Relaxed surfaces of RuSi (P213)

Miller indices refer to the conventional cell with roughly a = 4.7 Å. A slab's termination, or an adsorbate's site, needn't be the most stable one. Unless it was free, the lattice is the bulk crystal's, which may come from another functional.

A (201) slab with C added as an adsorbate (1 C, 32 Ru and 32 Si atoms), relaxed in RPBE with the first 32 atoms held:
65
Lattice="9.5163 0 0 0 10.6395 0 0 0 21.4955" pbc="T T F"
Si 2.888 3.74 6.071
Si 7.646 3.74 6.071
Ru 1.821 8.955 6.152
Ru 6.579 8.955 6.152
Si 1.858 0.772 6.297
Si 6.616 0.772 6.297
Ru 2.909 6.173 6.315
Ru 7.667 6.173 6.315
Si 4.317 9.776 6.381
Si 9.075 9.776 6.381
Si 0.495 6.899 6.521
Si 5.253 6.899 6.521
Ru 4.159 1.672 6.599
Ru 8.918 1.672 6.599
Ru 0.519 4.428 6.568
Ru 5.277 4.428 6.568
Ru 1.838 2.385 8.125
Ru 6.596 2.385 8.125
Si 2.782 7.908 8.123
Si 7.54 7.908 8.123
Si 1.982 5.174 8.341
Si 6.74 5.174 8.341
Ru 2.912 10.361 8.308
Ru 7.67 10.361 8.308
Si 4.331 3.293 8.42
Si 9.089 3.293 8.42
Ru 4.287 6.098 8.714
Ru 9.045 6.098 8.714
Si 0.395 0.562 8.75
Si 5.153 0.562 8.75
Ru 0.569 8.769 8.76
Ru 5.327 8.769 8.76
Si 2.8 1.568 10.241
Si 7.552 1.576 10.219
Ru 2.973 3.994 10.236
Ru 7.719 4.002 10.24
Ru 1.914 6.66 10.29
Ru 6.679 6.681 10.276
Si 6.699 9.424 10.528
Si 1.957 9.465 10.567
Ru 0.557 2.41 10.698
Ru 5.331 2.383 10.729
Si 4.366 7.575 10.666
Si 9.122 7.577 10.669
Si 0.418 4.852 10.884
Si 5.184 4.851 10.879
Ru 4.235 10.374 10.864
Ru 8.956 10.382 10.899
Ru 6.557 0.348 12.397
Ru 1.858 0.483 12.36
Ru 2.9 8.354 12.431
Ru 7.672 8.42 12.45
Si 2.869 5.883 12.489
Si 7.633 5.875 12.459
Si 1.968 3.03 12.612
Si 4.272 1.338 12.737
Si 6.696 3.004 12.666
Ru 0.505 6.625 12.702
Ru 5.308 6.61 12.687
Si 9.095 1.439 12.812
Ru 4.223 3.831 12.857
Ru 8.969 3.837 12.867
Si 5.188 9.019 12.947
C 8.458 10.287 13.039
Si 0.576 9.065 13.064

A (110) slab (12 Ru and 12 Si atoms), relaxed in RPBE:
24
Lattice="4.7581 0 0 0 6.729 0 0 0 24.0082" pbc="T T F"
Si 1.883 0.092 7.305
Ru 4.224 0.74 7.854
Si 2.866 2.742 7.923
Ru 0.538 3.286 8.622
Ru 2.863 5.033 8.752
Si 0.426 5.608 9.265
Ru 1.822 0.891 9.57
Si 4.329 1.623 10.075
Si 1.973 3.385 10.541
Ru 4.234 4.176 11.155
Si 2.804 6.088 11.162
Ru 2.967 1.694 12.033
Ru 0.588 6.717 11.975
Si 0.425 2.323 12.846
Ru 1.855 4.235 12.853
Si 4.352 5.026 13.467
Si 1.95 0.06 13.933
Ru 4.201 0.792 14.439
Si 2.805 2.803 14.743
Ru 0.484 3.379 15.256
Ru 2.917 5.125 15.387
Si 0.487 5.669 16.085
Ru 1.845 0.942 16.154
Si 4.262 1.591 16.703

A (110) slab with C added as an adsorbate (1 C, 24 Ru and 24 Si atoms), relaxed in RPBE with the first 30 atoms held:
49
Lattice="4.7581 6.729 0 -4.7581 6.729 0 0 0 24.0082" pbc="T T F"
Si -2.875 6.821 6.055
Si 1.883 6.821 6.055
Ru -0.534 7.469 6.604
Ru 4.224 7.469 6.604
Si -1.892 2.742 6.673
Si -1.892 9.471 6.673
Ru 0.538 3.286 7.372
Ru 0.538 10.015 7.372
Ru -1.895 5.033 7.502
Ru 2.863 5.033 7.502
Si 0.426 5.608 8.015
Si 0.426 12.337 8.015
Ru -2.936 7.62 8.32
Ru 1.822 7.62 8.32
Si -0.429 1.623 8.825
Si -0.429 8.352 8.825
Si 1.973 3.385 9.291
Si 1.973 10.114 9.291
Ru -0.524 4.176 9.905
Si -1.954 6.088 9.912
Si 2.804 6.088 9.912
Ru -0.524 10.905 9.905
Ru -4.171 6.717 10.725
Ru 0.588 6.717 10.725
Ru -1.791 8.423 10.783
Ru 2.967 8.423 10.783
Si 0.425 2.323 11.596
Ru -2.903 4.235 11.603
Ru 1.855 4.235 11.603
Si 0.425 9.052 11.596
Si -0.395 5.031 12.216
Si -0.397 11.751 12.197
Si 1.954 6.704 12.662
Si -2.782 6.776 12.665
Ru 4.153 7.496 13.178
Ru -0.534 7.602 13.287
Si -1.897 2.827 13.406
Si -1.992 9.507 13.437
Ru 0.487 3.295 14.024
Ru 0.585 10.094 14.029
Ru 2.956 5.056 14.148
Ru -1.773 5.16 14.145
Ru -3.073 7.574 14.895
Ru 1.847 7.606 14.881
Si 0.459 12.338 14.885
Si 0.626 5.448 14.978
C 0.13 8.57 15.102
Si -0.568 1.567 15.464
Si -0.896 7.137 15.818

A (110) slab with C added as an adsorbate (1 C, 24 Ru and 24 Si atoms), relaxed in RPBE with the first 30 atoms held:
49
Lattice="4.7581 6.729 0 -4.7581 6.729 0 0 0 24.0082" pbc="T T F"
Si -2.875 6.821 6.055
Si 1.883 6.821 6.055
Ru -0.534 7.469 6.604
Ru 4.224 7.469 6.604
Si -1.892 2.742 6.673
Si -1.892 9.471 6.673
Ru 0.538 3.286 7.372
Ru 0.538 10.015 7.372
Ru -1.895 5.033 7.502
Ru 2.863 5.033 7.502
Si 0.426 5.608 8.015
Si 0.426 12.337 8.015
Ru -2.936 7.62 8.32
Ru 1.822 7.62 8.32
Si -0.429 1.623 8.825
Si -0.429 8.352 8.825
Si 1.973 3.385 9.291
Si 1.973 10.114 9.291
Ru -0.524 4.176 9.905
Si -1.954 6.088 9.912
Si 2.804 6.088 9.912
Ru -0.524 10.905 9.905
Ru -4.171 6.717 10.725
Ru 0.588 6.717 10.725
Ru -1.791 8.423 10.783
Ru 2.967 8.423 10.783
Si 0.425 2.323 11.596
Ru -2.903 4.235 11.603
Ru 1.855 4.235 11.603
Si 0.425 9.052 11.596
Si -0.393 5.008 12.214
Si -0.401 11.749 12.206
Si -2.791 6.786 12.612
Si 1.98 6.793 12.654
Ru -0.515 0.821 13.188
Ru -0.549 7.543 13.265
Si -1.948 2.815 13.458
Si -1.966 9.562 13.47
Ru 0.513 10.133 14.047
Ru 0.482 3.407 14.061
Ru 2.928 5.145 14.119
Ru -1.818 5.189 14.14
Si 0.416 12.417 14.832
Ru -2.939 7.619 14.869
Ru 1.952 7.648 14.884
Si 0.562 5.641 15.024
C -1.135 6.79 15.243
Si -0.493 1.652 15.478
Si -0.192 8.436 15.632

A (110) slab (24 Ru and 24 Si atoms), relaxed in RPBE with the first 30 atoms held:
48
Lattice="4.7581 6.729 0 -4.7581 6.729 0 0 0 24.0082" pbc="T T F"
Si -2.875 6.821 6.055
Si 1.883 6.821 6.055
Ru -0.534 7.469 6.604
Ru 4.224 7.469 6.604
Si -1.892 2.742 6.673
Si -1.892 9.471 6.673
Ru 0.538 3.286 7.372
Ru 0.538 10.015 7.372
Ru -1.895 5.033 7.502
Ru 2.863 5.033 7.502
Si 0.426 5.608 8.015
Si 0.426 12.337 8.015
Ru -2.936 7.62 8.32
Ru 1.822 7.62 8.32
Si -0.429 1.623 8.825
Si -0.429 8.352 8.825
Si 1.973 3.385 9.291
Si 1.973 10.114 9.291
Ru -0.524 4.176 9.905
Si -1.954 6.088 9.912
Si 2.804 6.088 9.912
Ru -0.524 10.905 9.905
Ru -4.171 6.717 10.725
Ru 0.588 6.717 10.725
Ru -1.791 8.423 10.783
Ru 2.967 8.423 10.783
Si 0.425 2.323 11.596
Ru -2.903 4.235 11.603
Ru 1.855 4.235 11.603
Si 0.425 9.052 11.596
Si -0.407 5.025 12.215
Si -0.407 11.756 12.216
Si -2.809 6.789 12.684
Si 1.949 6.79 12.684
Ru -0.558 0.794 13.189
Ru -0.558 7.523 13.189
Si -1.953 2.803 13.487
Si -1.953 9.533 13.488
Ru 0.485 3.381 14.008
Ru 0.485 10.11 14.007
Ru -1.841 5.125 14.135
Ru 2.917 5.126 14.136
Si 0.486 5.674 14.834
Si 0.485 12.403 14.836
Ru -2.912 7.674 14.904
Ru 1.846 7.675 14.904
Si -0.498 1.593 15.454
Si -0.498 8.325 15.455

A (100) slab (12 Ru and 12 Si atoms), relaxed in r2SCAN+rVV10:
24
Lattice="4.6943 0 0 0 4.6943 0 0 0 27.2809" pbc="T T F"
Ru 4.245 2.716 7.407
Si 1.887 1.965 7.455
Si 4.236 0.382 8.11
Ru 1.81 4.239 8.339
Ru 2.88 1.794 9.649
Si 0.431 2.755 9.649
Si 2.745 4.271 10.536
Ru 0.552 0.573 10.697
Ru 4.146 2.929 11.912
Si 1.929 1.956 12.043
Si 4.277 0.435 12.884
Ru 1.79 4.15 13.035
Ru 2.904 1.803 14.245
Si 0.417 2.782 14.397
Si 2.765 4.303 15.238
Ru 0.548 0.582 15.369
Ru 4.143 2.921 16.584
Si 1.95 1.924 16.745
Si 4.263 0.408 17.632
Ru 1.814 4.141 17.632
Ru 2.884 1.892 18.942
Si 0.459 2.729 19.171
Si 2.807 4.312 19.826
Ru 0.449 0.369 19.874

A (201) slab (20 Ru and 20 Si atoms), relaxed in r2SCAN+rVV10:
40
Lattice="4.6943 0 0 0 10.4968 0 0 0 23.4979" pbc="T T F"
Si 2.84 3.675 7.318
Ru 1.796 8.852 7.358
Ru 2.863 6.078 7.542
Si 1.839 0.792 7.552
Si 4.266 9.682 7.604
Si 0.481 6.806 7.743
Ru 0.509 4.363 7.816
Ru 4.107 1.677 7.867
Si 2.743 7.801 9.293
Ru 1.802 2.36 9.399
Ru 2.87 10.219 9.51
Si 1.948 5.082 9.558
Si 4.271 3.261 9.672
Ru 4.198 5.992 9.917
Ru 0.555 8.642 9.911
Si 0.398 0.541 9.983
Ru 1.827 6.583 11.446
Si 2.768 1.53 11.452
Ru 2.917 3.947 11.497
Si 1.945 9.272 11.723
Si 4.292 7.522 11.775
Ru 0.57 2.351 12.001
Si 0.42 4.768 12.046
Ru 4.174 10.212 12.052
Si 2.745 5.757 13.515
Ru 1.851 0.306 13.581
Ru 2.903 8.153 13.587
Si 1.923 3.037 13.826
Si 4.296 1.216 13.94
Ru 0.523 6.576 13.988
Ru 4.149 3.938 14.099
Si 0.396 8.993 14.205
Ru 1.76 4.621 15.631
Ru 2.856 1.936 15.682
Si 2.829 9.989 15.755
Si 4.186 5.506 15.946
Si 1.918 7.113 15.894
Ru 0.516 0.22 15.956
Ru 4.143 7.943 16.14
Si 0.493 2.623 16.18

A (110) slab (16 Ru and 16 Si atoms), relaxed in r2SCAN+rVV10:
32
Lattice="4.6943 0 0 0 6.6388 0 0 0 27.2053" pbc="T T F"
Si 1.847 0.089 7.309
Ru 4.167 0.725 7.858
Si 2.813 2.694 7.903
Ru 0.517 3.233 8.593
Ru 2.817 4.958 8.719
Si 0.416 5.523 9.238
Ru 1.795 0.88 9.554
Si 4.264 1.604 10.047
Si 1.946 3.324 10.482
Ru 4.168 4.117 11.09
Si 2.756 6.008 11.111
Ru 0.571 6.636 11.941
Ru 2.931 1.663 12.01
Si 0.441 2.253 12.774
Ru 1.812 4.185 12.752
Si 4.294 4.968 13.348
Si 1.947 0.011 13.857
Si 2.788 2.726 14.432
Ru 4.159 0.794 14.453
Ru 0.584 3.316 15.195
Ru 2.918 4.982 15.265
Ru 1.821 0.862 16.115
Si 0.409 5.61 16.095
Si 4.294 1.655 16.724
Si 1.916 3.375 17.158
Ru 4.142 4.099 17.652
Si 2.763 6.094 17.967
Ru 0.47 0.021 18.486
Ru 2.864 1.746 18.612
Si 0.466 2.285 19.302
Ru 1.82 4.254 19.348
Si 4.195 4.89 19.897

A (210) slab (20 Ru and 20 Si atoms), relaxed in r2SCAN+rVV10:
40
Lattice="4.6943 0 0 0 10.4968 0 0 0 25.286" pbc="T T F"
Si 2.824 1.433 7.559
Si 1.826 5.452 8.016
Ru 0.447 1.824 8.163
Ru 1.947 9.875 8.319
Ru 4.172 5.957 8.715
Ru 2.841 3.413 8.869
Si 4.317 10.222 8.927
Si 2.773 7.824 9.244
Si 0.425 3.752 9.564
Si 1.919 1.235 9.968
Ru 0.565 8.174 10.261
Ru 1.762 5.606 10.383
Ru 4.144 1.815 10.804
Ru 2.923 9.693 10.884
Si 4.226 6.143 11.07
Si 2.751 3.632 11.388
Si 0.429 10.015 11.782
Si 1.938 7.546 12.074
Ru 0.57 3.954 12.341
Ru 1.794 1.356 12.385
Ru 2.917 5.493 12.945
Ru 4.141 8.092 12.901
Si 4.285 1.902 13.212
Si 2.776 9.928 13.504
Si 0.404 5.815 13.898
Si 1.878 3.304 14.216
Ru 0.576 10.251 14.402
Ru 1.797 7.632 14.482
Ru 4.109 3.841 14.903
Ru 2.912 1.273 15.025
Si 4.266 8.213 15.318
Si 2.773 5.695 15.722
Si 0.426 1.623 16.042
Ru 0.494 6.034 16.417
Si 1.97 9.722 16.359
Ru 1.825 3.49 16.571
Ru 4.295 10.069 16.967
Ru 2.794 7.623 17.123
Si 4.173 3.995 17.27
Si 0.477 8.014 17.727

A (111) slab (16 Ru and 16 Si atoms), relaxed in r2SCAN+rVV10 with the first 14 atoms held:
32
Lattice="6.6388 0 0 3.3194 5.7493 0 0 0 24.9269" pbc="T T F"
Si 3.903 0.337 10.539
Si 1.66 2.201 10.539
Si 4.395 3.212 10.539
Ru 5.843 1.457 11.331
Ru 9.094 4.332 11.331
Ru 4.979 5.71 11.331
Si 6.639 3.833 12.296
Ru 3.319 1.916 12.631
Si 4.979 0.284 13.25
Si 1.076 1.295 13.25
Si 3.903 4.17 13.25
Ru 5.775 2.415 14.042
Ru 8.298 3.793 14.042
Ru 5.843 5.29 14.042
Ru 0 0 7.364
Si 7.245 2.156 7.924
Si 4.883 4.146 7.924
Si 7.788 5.197 7.924
Ru 2.505 0.533 8.641
Ru 4.925 1.903 8.641
Ru 2.528 3.314 8.641
Si 0 0 9.608
Ru 6.639 3.833 9.927
Si 3.319 1.916 15.007
Ru 0 0 15.162
Si 7.254 2.251 16.066
Si 4.961 4.091 16.066
Si 7.701 5.157 16.066
Ru 2.353 0.534 16.675
Ru 5 1.771 16.675
Ru 2.605 3.445 16.675
Si 0 0 17.516

A (221) slab (28 Ru and 28 Si atoms), relaxed in r2SCAN+rVV10 with the first 21 atoms held:
56
Lattice="6.6388 0 0 3.3194 9.9581 0 0 0 25.0483" pbc="T T F"
Ru 2.524 1.683 10.797
Si 3.319 4.231 11.079
Si 7.715 7.581 11.122
Ru 4.979 0.242 11.204
Si 4.979 6.608 11.397
Ru 5.775 8.875 11.579
Ru 6.639 2.478 11.922
Si 7.223 4.815 11.904
Ru 2.524 6.108 12.362
Si 3.319 8.657 12.644
Si 4.395 2.049 12.687
Ru 4.979 4.668 12.769
Si 1.66 1.076 12.962
Ru 2.455 3.342 13.144
Ru 6.639 6.904 13.487
Si 7.223 9.241 13.469
Ru 5.843 0.576 13.926
Si 6.639 3.125 14.208
Si 4.395 6.475 14.251
Ru 4.979 9.094 14.334
Si 8.298 5.502 14.527
Ru 6.622 9.278 7.315
Si 3.936 1.584 7.413
Ru 5.996 2.783 7.891
Si 6.524 5.161 7.94
Si 4.462 8.84 8.067
Ru 1.579 1.301 8.263
Si 8.183 7.84 8.321
Ru 5.794 0.079 8.45
Ru 3.378 3.564 8.816
Si 3.896 5.855 8.815
Ru 5.782 7.152 9.14
Si 1.143 3.307 9.484
Si 6.619 9.757 9.53
Ru 8.274 5.833 9.551
Si 4.993 2.203 9.898
Ru 5.777 4.471 10.088
Si 0.605 0.364 10.366
Ru 3.319 8.006 10.358
Ru 9.119 7.785 14.698
Ru 3.312 1.341 14.917
Si 3.884 3.732 15.078
Ru 5.9 5.011 15.411
Si 6.631 7.592 15.74
Si 1.012 1.011 15.875
Ru 1.657 3.464 15.926
Si 4.944 0.001 16.213
Ru 5.621 2.298 16.255
Ru 3.346 5.748 16.472
Si 3.921 8.101 16.768
Ru 5.857 9.494 16.956
Si 3.295 1.95 17.208
Si 7.759 5.446 17.296
Ru 8.267 7.919 17.339
Si 5.025 4.345 17.507
Ru 5.778 6.634 17.669
